Relaxed crystal structures

SnIrSe (Pbca), relaxed in r2SCAN:
{"group": "Pbca", "cell": {"a": 11.859, "b": 6.383, "c": 6.369}, "sites": [["Ir", "8c", 0.1068, 0.9952, 0.1092], ["Se", "8c", 0.0705, 0.8664, 0.7492], ["Sn", "8c", 0.1837, 0.367, 0.9863]]}

Li4Sn3S8 (R-3m), relaxed in r2SCAN:
{"group": "R-3m", "cell": {"a": 7.394, "c": 19.313}, "sites": [["Li", "3a", 0, 0, 0], ["Li", "3b", 0, 0, 0.5], ["Li", "6c", 0, 0, 0.3666], ["Sn", "9d", 0.5, 0, 0.5], ["S", "6c", 0, 0, 0.2422], ["S", "18h", 0.1605, 0.8395, 0.0911]]}

ScNbNi2Sn2 (I-42d), relaxed in r2SCAN:
{"group": "I-42d", "cell": {"a": 6.019, "c": 12.062}, "sites": [["Sc", "4a", 0, 0, 0], ["Nb", "4b", 0, 0, 0.5], ["Ni", "8d", 0.2675, 0.25, 0.125], ["Sn", "8c", 0, 0, 0.2473]]}

SnIrSe (Pbca), relaxed in r2SCAN:
{"group": "Pbca", "cell": {"a": 11.617, "b": 6.458, "c": 6.473}, "sites": [["Ir", "8c", 0.1209, 1.0119, 0.1077], ["Sn", "8c", 0.0754, 0.8487, 0.7514], ["Se", "8c", 0.1778, 0.3812, 0.9874]]}
